Relaxed surfaces of Co3RuGa4 (Pmmm)

Miller indices refer to the conventional cell with roughly a = 3.0 Å, b = 4.1 Å, c = 8.2 Å. A slab's termination, or an adsorbate's site, needn't be the most stable one. Unless it was free, the lattice is the bulk crystal's, which may come from another functional.

A (001) slab with H added as an adsorbate (Co24Ga32HRu8, net moment 0.9 μB), relaxed in RPBE with the first 32 atoms held:
65
Lattice="6.0152 4.1338 0 -6.0152 4.1338 0 0 0 28.8257" pbc="T T F"
Ga -1.504 2.067 5.768
Ga 1.504 2.067 5.768
Ga -1.504 6.201 5.768
Ga 1.504 6.201 5.768
Ru 0 0 6.045
Ru -3.008 4.134 6.045
Ru 0 4.134 6.045
Ru 3.008 4.134 6.045
Co -3.008 2.067 8.117
Co 0 2.067 8.117
Co 3.008 2.067 8.117
Ga -4.511 4.134 8.069
Ga -1.504 4.134 8.069
Ga 1.504 4.134 8.069
Ga 4.511 4.134 8.069
Co 0 6.201 8.117
Co 0 0 10.09
Ga -1.504 2.067 10.09
Ga 1.504 2.067 10.09
Co -3.008 4.134 10.09
Co 0 4.134 10.09
Co 3.008 4.134 10.09
Ga -1.504 6.201 10.09
Ga 1.504 6.201 10.09
Co -3.008 2.067 12.082
Co 0 2.067 12.082
Co 3.008 2.067 12.082
Ga -4.511 4.134 12.105
Ga -1.504 4.134 12.105
Ga 1.504 4.134 12.105
Ga 4.511 4.134 12.105
Co 0 6.201 12.082
Ru 0 0 14.216
Ga -1.502 2.067 14.223
Ga 1.504 2.067 14.232
Ru -3.008 4.134 14.216
Ru 0 4.133 14.216
Ru 3.008 4.133 14.216
Ga -1.506 6.201 14.223
Ga 1.504 6.201 14.223
Co -3.001 2.067 16.34
Ga -4.511 4.136 16.338
Ga -1.504 4.134 16.341
Ga 1.504 4.132 16.338
Ga 4.511 4.134 16.341
Co -0.007 6.201 16.34
Co -0.009 2.067 16.359
Co -2.999 6.201 16.359
Co -0.002 0.01 18.325
Co -3.006 4.144 18.325
Co -0.002 4.124 18.325
Co 3.01 4.124 18.325
Ga 1.504 6.201 18.317
Ga -1.541 2.067 18.376
Ga 1.504 2.067 18.357
Ga -1.467 6.201 18.376
Co -0.051 2.067 20.298
Co -2.957 6.201 20.298
Co 0.126 6.201 20.319
Co 2.882 6.201 20.319
Ga 1.504 4.05 20.482
Ga -1.504 4.134 20.542
Ga 4.511 4.134 20.542
Ga -4.511 4.218 20.482
H 1.504 6.201 21.326

A (001) slab with H added as an adsorbate (Co24Ga32HRu8, net moment 1.3 μB), relaxed in RPBE with the first 32 atoms held:
65
Lattice="6.0152 4.1338 0 -6.0152 4.1338 0 0 0 28.8257" pbc="T T F"
Ga -4.511 4.134 5.799
Ga -1.504 4.134 5.799
Ga 1.504 4.134 5.799
Ga 4.511 4.134 5.799
Co -3.008 2.067 6.025
Co 0 2.067 6.025
Co 3.008 2.067 6.025
Co 0 6.201 6.025
Co 0 0 8.006
Ga -1.504 2.067 7.961
Ga 1.504 2.067 7.961
Co -3.008 4.134 8.006
Co 0 4.134 8.006
Co 3.008 4.134 8.006
Ga -1.504 6.201 7.961
Ga 1.504 6.201 7.961
Co -3.008 2.067 9.967
Co 0 2.067 9.967
Co 3.008 2.067 9.967
Ga -4.511 4.134 9.99
Ga -1.504 4.134 9.99
Ga 1.504 4.134 9.99
Ga 4.511 4.134 9.99
Co 0 6.201 9.967
Ru 0 0 12.105
Ga -1.504 2.067 12.105
Ga 1.504 2.067 12.105
Ru -3.008 4.134 12.105
Ru 0 4.134 12.105
Ru 3.008 4.134 12.105
Ga -1.504 6.201 12.105
Ga 1.504 6.201 12.105
Co -3.008 2.067 14.239
Co 0 2.066 14.241
Co 3.008 2.067 14.239
Ga -4.513 4.134 14.224
Ga -1.503 4.134 14.218
Ga 1.503 4.134 14.218
Ga 4.513 4.134 14.224
Co 0 6.202 14.241
Co 0 0 16.24
Ga -1.503 2.066 16.244
Ga 1.503 2.066 16.244
Co -3 4.134 16.223
Co 0 4.134 16.224
Co 3 4.134 16.223
Ga -1.503 6.202 16.244
Ga 1.503 6.202 16.244
Co 0 2.049 18.22
Co -3.008 2.067 18.211
Co 3.008 2.067 18.211
Ga -4.483 4.134 18.247
Ga -1.501 4.134 18.248
Ga 1.501 4.134 18.248
Ga 4.483 4.134 18.247
Co 0 6.219 18.22
Ru 0 0 20.309
Ru -2.985 4.134 20.277
Ru 0 4.134 20.266
Ru 2.985 4.134 20.277
Ga -1.5 2.056 20.586
Ga 1.5 2.056 20.586
Ga -1.5 6.212 20.586
Ga 1.5 6.212 20.586
H 0 0 21.933

A (001) slab with H added as an adsorbate (Co24Ga32HRu8, net moment 1.6 μB), relaxed in RPBE with the first 32 atoms held:
65
Lattice="6.0152 4.1338 0 -6.0152 4.1338 0 0 0 28.8257" pbc="T T F"
Ga -4.511 4.134 5.799
Ga -1.504 4.134 5.799
Ga 1.504 4.134 5.799
Ga 4.511 4.134 5.799
Co -3.008 2.067 6.025
Co 0 2.067 6.025
Co 3.008 2.067 6.025
Co 0 6.201 6.025
Co 0 0 8.006
Ga -1.504 2.067 7.961
Ga 1.504 2.067 7.961
Co -3.008 4.134 8.006
Co 0 4.134 8.006
Co 3.008 4.134 8.006
Ga -1.504 6.201 7.961
Ga 1.504 6.201 7.961
Co -3.008 2.067 9.967
Co 0 2.067 9.967
Co 3.008 2.067 9.967
Ga -4.511 4.134 9.99
Ga -1.504 4.134 9.99
Ga 1.504 4.134 9.99
Ga 4.511 4.134 9.99
Co 0 6.201 9.967
Ru 0 0 12.105
Ga -1.504 2.067 12.105
Ga 1.504 2.067 12.105
Ru -3.008 4.134 12.105
Ru 0 4.134 12.105
Ru 3.008 4.134 12.105
Ga -1.504 6.201 12.105
Ga 1.504 6.201 12.105
Co -3.008 2.067 14.243
Co 0 2.067 14.243
Co 3.008 2.067 14.243
Ga -4.511 4.134 14.222
Ga -1.505 4.134 14.223
Ga 1.504 4.134 14.222
Ga 4.513 4.134 14.223
Co 0 6.201 14.243
Ga -1.504 2.067 16.245
Ga 1.504 2.066 16.246
Co -6.011 4.134 16.236
Co -3.012 4.134 16.236
Co 0 4.134 16.231
Co 3.008 4.134 16.231
Ga -1.504 6.201 16.245
Ga 1.504 6.202 16.246
Co -3.007 2.066 18.215
Co -0.001 2.068 18.215
Co 3.008 2.068 18.215
Ga 1.504 4.134 18.247
Co -0.001 6.2 18.215
Ga -4.511 4.134 18.278
Ga -1.526 4.134 18.254
Ga 4.533 4.134 18.254
Ru -5.985 4.134 20.348
Ru -3.038 4.134 20.348
Ru -0.045 4.134 20.265
Ru 3.052 4.134 20.265
Ga 1.504 2.128 20.495
Ga 1.504 6.14 20.495
Ga -1.504 2.067 20.645
Ga -1.504 6.201 20.645
H -4.511 4.134 21.417

A (001) slab with CO added as an adsorbate (CCo24Ga32ORu8, net moment 1.7 μB), relaxed in RPBE with the first 32 atoms held:
66
Lattice="6.0152 4.1338 0 -6.0152 4.1338 0 0 0 28.8257" pbc="T T F"
Ga -4.511 4.134 5.799
Ga -1.504 4.134 5.799
Ga 1.504 4.134 5.799
Ga 4.511 4.134 5.799
Co -3.008 2.067 6.025
Co 0 2.067 6.025
Co 3.008 2.067 6.025
Co 0 6.201 6.025
Co 0 0 8.006
Ga -1.504 2.067 7.961
Ga 1.504 2.067 7.961
Co -3.008 4.134 8.006
Co 0 4.134 8.006
Co 3.008 4.134 8.006
Ga -1.504 6.201 7.961
Ga 1.504 6.201 7.961
Co -3.008 2.067 9.967
Co 0 2.067 9.967
Co 3.008 2.067 9.967
Ga -4.511 4.134 9.99
Ga -1.504 4.134 9.99
Ga 1.504 4.134 9.99
Ga 4.511 4.134 9.99
Co 0 6.201 9.967
Ru 0 0 12.105
Ga -1.504 2.067 12.105
Ga 1.504 2.067 12.105
Ru -3.008 4.134 12.105
Ru 0 4.134 12.105
Ru 3.008 4.134 12.105
Ga -1.504 6.201 12.105
Ga 1.504 6.201 12.105
Co 0 2.065 14.239
Ga -4.513 4.133 14.222
Ga -1.506 4.133 14.218
Ga 1.506 4.133 14.218
Ga 4.513 4.133 14.222
Co -3.007 6.2 14.238
Co 0 6.201 14.239
Co 3.008 6.2 14.238
Ga -1.502 2.062 16.24
Ga 1.503 2.062 16.239
Co -3.006 4.132 16.227
Co 0 4.132 16.219
Co 3.006 4.132 16.227
Ga -1.502 6.201 16.24
Ga 1.502 6.201 16.24
Co 0 8.265 16.239
Co 0 2.032 18.217
Ga -1.505 4.131 18.239
Ga 1.505 4.131 18.239
Co -3.007 6.197 18.201
Co 0 6.23 18.217
Co 3.007 6.197 18.202
Ga -4.524 4.131 18.272
Ga 4.524 4.131 18.272
Ru 0.001 4.13 20.243
Ru -3.008 4.13 20.259
Ru 3.008 4.13 20.259
Ga -1.511 2.074 20.535
Ga 1.512 2.074 20.536
Ga -1.511 6.185 20.535
Ga 1.513 6.185 20.535
Ru 0 8.263 20.555
C 0.002 8.262 22.43
O 0.003 8.262 23.596

A (001) slab with CO added as an adsorbate (CCo24Ga32ORu8, net moment 0.6 μB), relaxed in RPBE with the first 32 atoms held:
66
Lattice="6.0152 4.1338 0 -6.0152 4.1338 0 0 0 28.8257" pbc="T T F"
Ga -1.504 2.067 5.768
Ga 1.504 2.067 5.768
Ga -1.504 6.201 5.768
Ga 1.504 6.201 5.768
Ru 0 0 6.045
Ru -3.008 4.134 6.045
Ru 0 4.134 6.045
Ru 3.008 4.134 6.045
Co -3.008 2.067 8.117
Co 0 2.067 8.117
Co 3.008 2.067 8.117
Ga -4.511 4.134 8.069
Ga -1.504 4.134 8.069
Ga 1.504 4.134 8.069
Ga 4.511 4.134 8.069
Co 0 6.201 8.117
Co 0 0 10.09
Ga -1.504 2.067 10.09
Ga 1.504 2.067 10.09
Co -3.008 4.134 10.09
Co 0 4.134 10.09
Co 3.008 4.134 10.09
Ga -1.504 6.201 10.09
Ga 1.504 6.201 10.09
Co -3.008 2.067 12.082
Co 0 2.067 12.082
Co 3.008 2.067 12.082
Ga -4.511 4.134 12.105
Ga -1.504 4.134 12.105
Ga 1.504 4.134 12.105
Ga 4.511 4.134 12.105
Co 0 6.201 12.082
Ga -1.503 2.067 14.226
Ga 1.503 2.067 14.226
Ru -6.015 4.133 14.216
Ru -3.008 4.134 14.215
Ru 0 4.135 14.216
Ru 3.008 4.134 14.215
Ga -1.505 6.201 14.225
Ga 1.506 6.201 14.225
Ga -4.513 4.137 16.337
Ga -1.501 4.131 16.337
Ga 1.502 4.131 16.337
Ga 4.514 4.137 16.337
Co -3.005 2.067 16.351
Co 0 2.067 16.357
Co 3.006 2.067 16.352
Co 0 6.2 16.351
Co 0 0.027 18.34
Co -3.008 4.133 18.315
Co 0 4.106 18.34
Co 3.008 4.133 18.315
Ga -1.506 6.2 18.342
Ga 1.506 6.2 18.342
Ga -1.497 2.067 18.374
Ga 1.498 2.067 18.374
Co -3.007 2.067 20.282
Co 3.008 2.067 20.281
Co 0 6.201 20.261
Co 0 2.067 20.483
Ga -4.51 4.098 20.49
Ga 4.51 4.098 20.489
Ga -1.505 4.17 20.489
Ga 1.505 4.17 20.49
C -0.003 2.068 22.235
O -0.003 2.069 23.399

A (001) slab with C added as an adsorbate (CCo24Ga32Ru8, net moment 0.9 μB), relaxed in RPBE with the first 32 atoms held:
65
Lattice="6.0152 4.1338 0 -6.0152 4.1338 0 0 0 28.8257" pbc="T T F"
Ga -1.504 2.067 5.768
Ga 1.504 2.067 5.768
Ga -1.504 6.201 5.768
Ga 1.504 6.201 5.768
Ru 0 0 6.045
Ru -3.008 4.134 6.045
Ru 0 4.134 6.045
Ru 3.008 4.134 6.045
Co -3.008 2.067 8.117
Co 0 2.067 8.117
Co 3.008 2.067 8.117
Ga -4.511 4.134 8.069
Ga -1.504 4.134 8.069
Ga 1.504 4.134 8.069
Ga 4.511 4.134 8.069
Co 0 6.201 8.117
Co 0 0 10.09
Ga -1.504 2.067 10.09
Ga 1.504 2.067 10.09
Co -3.008 4.134 10.09
Co 0 4.134 10.09
Co 3.008 4.134 10.09
Ga -1.504 6.201 10.09
Ga 1.504 6.201 10.09
Co -3.008 2.067 12.082
Co 0 2.067 12.082
Co 3.008 2.067 12.082
Ga -4.511 4.134 12.105
Ga -1.504 4.134 12.105
Ga 1.504 4.134 12.105
Ga 4.511 4.134 12.105
Co 0 6.201 12.082
Ru 0 -0.001 14.219
Ga -1.504 2.067 14.224
Ga 1.5 2.067 14.22
Ru -3.007 4.134 14.219
Ru 0 4.134 14.219
Ru 3.008 4.133 14.219
Ga -1.504 6.201 14.208
Ga 1.508 6.201 14.22
Ga -4.511 4.134 16.34
Ga -1.504 4.122 16.348
Ga 1.504 4.134 16.34
Ga 4.511 4.145 16.348
Co -2.992 6.201 16.326
Co -0.016 6.201 16.326
Co -3.005 2.067 16.353
Co -0.002 2.067 16.353
Co 0.002 0.033 18.34
Ga 1.55 2.067 18.308
Co -3.009 4.101 18.34
Co 0.002 4.101 18.34
Co 3.006 4.167 18.34
Ga -1.504 6.201 18.317
Ga 1.457 6.201 18.308
Ga -1.504 2.067 18.398
Co 0.2 2.067 20.344
Co 3.007 2.067 20.252
Co 0 6.201 20.252
Co 2.808 6.201 20.344
Ga 4.511 4.012 20.531
Ga -1.504 4.255 20.531
Ga -4.511 4.134 20.608
Ga 1.504 4.134 20.608
C -1.504 2.067 20.783

A (001) slab with C added as an adsorbate (CCo24Ga32Ru8, net moment 2 μB), relaxed in RPBE with the first 32 atoms held:
65
Lattice="6.0152 4.1338 0 -6.0152 4.1338 0 0 0 28.8257" pbc="T T F"
Ga -4.511 4.134 5.799
Ga -1.504 4.134 5.799
Ga 1.504 4.134 5.799
Ga 4.511 4.134 5.799
Co -3.008 2.067 6.025
Co 0 2.067 6.025
Co 3.008 2.067 6.025
Co 0 6.201 6.025
Co 0 0 8.006
Ga -1.504 2.067 7.961
Ga 1.504 2.067 7.961
Co -3.008 4.134 8.006
Co 0 4.134 8.006
Co 3.008 4.134 8.006
Ga -1.504 6.201 7.961
Ga 1.504 6.201 7.961
Co -3.008 2.067 9.967
Co 0 2.067 9.967
Co 3.008 2.067 9.967
Ga -4.511 4.134 9.99
Ga -1.504 4.134 9.99
Ga 1.504 4.134 9.99
Ga 4.511 4.134 9.99
Co 0 6.201 9.967
Ru 0 0 12.105
Ga -1.504 2.067 12.105
Ga 1.504 2.067 12.105
Ru -3.008 4.134 12.105
Ru 0 4.134 12.105
Ru 3.008 4.134 12.105
Ga -1.504 6.201 12.105
Ga 1.504 6.201 12.105
Co -3.009 2.068 14.245
Co 0.001 2.065 14.245
Ga -4.512 4.133 14.222
Ga -1.504 4.133 14.22
Ga 1.504 4.133 14.211
Ga 4.511 4.133 14.22
Co -3.009 6.199 14.245
Co 0.001 6.202 14.245
Ga -1.504 2.066 16.244
Co -3.005 4.133 16.23
Co 0.017 4.133 16.217
Co 2.99 4.133 16.217
Co 6.012 4.133 16.23
Ga -1.504 6.199 16.244
Ga 1.503 2.06 16.253
Ga 1.503 6.206 16.253
Co -0.007 2.027 18.233
Co -3.002 2.102 18.233
Ga -1.486 4.132 18.219
Ga 1.503 4.131 18.245
Ga 4.493 4.132 18.22
Co -3.002 6.161 18.233
Co -0.007 6.236 18.233
Ga -4.512 4.132 18.262
Ru -0.052 4.13 20.256
Ru 3.058 4.13 20.256
Ru -5.963 4.13 20.413
Ru -3.061 4.13 20.413
Ga 1.503 2.183 20.535
Ga 1.503 6.078 20.534
Ga -1.505 2.063 20.636
Ga -1.505 6.197 20.636
C -4.512 4.131 21.58

A (001) slab with CH3 added as an adsorbate (CCo24Ga32H3Ru8, net moment 0.8 μB), relaxed in RPBE with the first 32 atoms held:
68
Lattice="6.0152 4.1338 0 -6.0152 4.1338 0 0 0 28.8257" pbc="T T F"
Ga -1.504 2.067 5.768
Ga 1.504 2.067 5.768
Ga -1.504 6.201 5.768
Ga 1.504 6.201 5.768
Ru 0 0 6.045
Ru -3.008 4.134 6.045
Ru 0 4.134 6.045
Ru 3.008 4.134 6.045
Co -3.008 2.067 8.117
Co 0 2.067 8.117
Co 3.008 2.067 8.117
Ga -4.511 4.134 8.069
Ga -1.504 4.134 8.069
Ga 1.504 4.134 8.069
Ga 4.511 4.134 8.069
Co 0 6.201 8.117
Co 0 0 10.09
Ga -1.504 2.067 10.09
Ga 1.504 2.067 10.09
Co -3.008 4.134 10.09
Co 0 4.134 10.09
Co 3.008 4.134 10.09
Ga -1.504 6.201 10.09
Ga 1.504 6.201 10.09
Co -3.008 2.067 12.082
Co 0 2.067 12.082
Co 3.008 2.067 12.082
Ga -4.511 4.134 12.105
Ga -1.504 4.134 12.105
Ga 1.504 4.134 12.105
Ga 4.511 4.134 12.105
Co 0 6.201 12.082
Ga -1.502 2.067 14.228
Ga 1.502 2.067 14.228
Ru -3.007 4.134 14.215
Ru 0 4.136 14.214
Ru 3.008 4.134 14.215
Ga -1.507 6.201 14.227
Ga 1.507 6.201 14.227
Ru 0 8.266 14.215
Ga -4.511 4.137 16.337
Ga -1.504 4.132 16.337
Ga 1.504 4.132 16.337
Ga 4.511 4.137 16.337
Co 0.001 6.201 16.343
Co -2.996 2.068 16.359
Co 0 2.067 16.359
Co 2.996 2.068 16.357
Co 0 0.011 18.318
Co -3.008 4.134 18.319
Co 0 4.118 18.318
Co 3.007 4.135 18.32
Ga -1.504 6.201 18.337
Ga 1.505 6.2 18.34
Ga -1.483 2.067 18.398
Ga 1.486 2.067 18.395
Co -2.981 6.206 20.278
Co -0.002 6.206 20.262
Co 2.984 6.205 20.283
Co 0.013 2.069 20.477
Ga -4.516 4.124 20.488
Ga -1.498 4.15 20.486
Ga 4.515 4.128 20.49
Ga 1.495 4.152 20.486
C 0.045 2.013 22.536
H -0.141 1 22.917
H 1.021 2.342 22.916
H -0.732 2.673 22.941

A (001) slab with CH3 added as an adsorbate (CCo24Ga32H3Ru8, net moment 1.4 μB), relaxed in RPBE with the first 32 atoms held:
68
Lattice="6.0152 4.1338 0 -6.0152 4.1338 0 0 0 28.8257" pbc="T T F"
Ga -4.511 4.134 5.799
Ga -1.504 4.134 5.799
Ga 1.504 4.134 5.799
Ga 4.511 4.134 5.799
Co -3.008 2.067 6.025
Co 0 2.067 6.025
Co 3.008 2.067 6.025
Co 0 6.201 6.025
Co 0 0 8.006
Ga -1.504 2.067 7.961
Ga 1.504 2.067 7.961
Co -3.008 4.134 8.006
Co 0 4.134 8.006
Co 3.008 4.134 8.006
Ga -1.504 6.201 7.961
Ga 1.504 6.201 7.961
Co -3.008 2.067 9.967
Co 0 2.067 9.967
Co 3.008 2.067 9.967
Ga -4.511 4.134 9.99
Ga -1.504 4.134 9.99
Ga 1.504 4.134 9.99
Ga 4.511 4.134 9.99
Co 0 6.201 9.967
Ru 0 0 12.105
Ga -1.504 2.067 12.105
Ga 1.504 2.067 12.105
Ru -3.008 4.134 12.105
Ru 0 4.134 12.105
Ru 3.008 4.134 12.105
Ga -1.504 6.201 12.105
Ga 1.504 6.201 12.105
Co -3.007 2.067 14.238
Co 0 2.068 14.242
Co 3.008 2.067 14.238
Ga -4.514 4.134 14.223
Ga -1.507 4.134 14.219
Ga 1.507 4.134 14.22
Ga 4.514 4.134 14.223
Co 0 6.201 14.242
Co 0 0.001 16.242
Ga -1.504 2.066 16.242
Ga 1.504 2.066 16.242
Co -3.012 4.134 16.23
Co 0 4.134 16.221
Co 3.012 4.134 16.231
Ga -1.504 6.203 16.241
Ga 1.504 6.202 16.241
Co -3.008 2.068 18.208
Co 0 2.051 18.217
Co 3.008 2.068 18.208
Ga -1.505 4.135 18.235
Ga 1.503 4.134 18.236
Co 0 6.22 18.215
Ga -4.525 4.135 18.275
Ga 4.524 4.135 18.278
Ru -2.997 4.132 20.261
Ru -0.003 4.131 20.254
Ru 2.989 4.131 20.261
Ru -0.004 0.003 20.436
Ga -1.515 2.067 20.534
Ga 1.509 2.067 20.537
Ga -1.509 6.197 20.529
Ga 1.504 6.198 20.529
C -0.013 0.042 22.651
H 0.025 1.075 23.02
H -5.156 3.641 23.043
H 5.087 3.71 23.034

A (001) slab with CH3 added as an adsorbate (CCo24Ga32H3Ru8, net moment 1.6 μB), relaxed in RPBE with the first 32 atoms held:
68
Lattice="6.0152 4.1338 0 -6.0152 4.1338 0 0 0 28.8257" pbc="T T F"
Ga -4.511 4.134 5.799
Ga -1.504 4.134 5.799
Ga 1.504 4.134 5.799
Ga 4.511 4.134 5.799
Co -3.008 2.067 6.025
Co 0 2.067 6.025
Co 3.008 2.067 6.025
Co 0 6.201 6.025
Co 0 0 8.006
Ga -1.504 2.067 7.961
Ga 1.504 2.067 7.961
Co -3.008 4.134 8.006
Co 0 4.134 8.006
Co 3.008 4.134 8.006
Ga -1.504 6.201 7.961
Ga 1.504 6.201 7.961
Co -3.008 2.067 9.967
Co 0 2.067 9.967
Co 3.008 2.067 9.967
Ga -4.511 4.134 9.99
Ga -1.504 4.134 9.99
Ga 1.504 4.134 9.99
Ga 4.511 4.134 9.99
Co 0 6.201 9.967
Ru 0 0 12.105
Ga -1.504 2.067 12.105
Ga 1.504 2.067 12.105
Ru -3.008 4.134 12.105
Ru 0 4.134 12.105
Ru 3.008 4.134 12.105
Ga -1.504 6.201 12.105
Ga 1.504 6.201 12.105
Co -3.009 2.067 14.239
Co 0.003 2.063 14.237
Ga -4.508 4.133 14.221
Ga -1.497 4.133 14.221
Ga 1.503 4.133 14.22
Ga 4.505 4.133 14.22
Co -3.009 6.199 14.239
Co 0.003 6.203 14.237
Ga -1.502 2.068 16.228
Ga 1.506 2.067 16.24
Co -2.998 4.132 16.232
Co 0.011 4.132 16.238
Co 2.996 4.132 16.237
Co 6.013 4.132 16.218
Ga -1.502 6.196 16.228
Ga 1.506 6.197 16.24
Co -2.992 2.061 18.205
Co -0.007 2.081 18.196
Ga -4.526 4.131 18.225
Ga 4.477 4.131 18.239
Co -2.991 6.201 18.205
Co -0.007 6.181 18.196
Ga -1.47 4.131 18.274
Ga 1.523 4.131 18.308
Ru -2.993 4.13 20.243
Ru 5.915 4.13 20.237
Ga 1.479 1.981 20.375
Ru 0.05 4.129 20.397
Ga 1.478 6.279 20.375
Ru 2.92 4.13 20.475
Ga -1.519 2.071 20.625
Ga -1.518 6.188 20.625
H 0.518 4.13 22.326
C 1.675 4.13 22.286
H 1.936 3.235 22.866
H 1.936 5.025 22.867
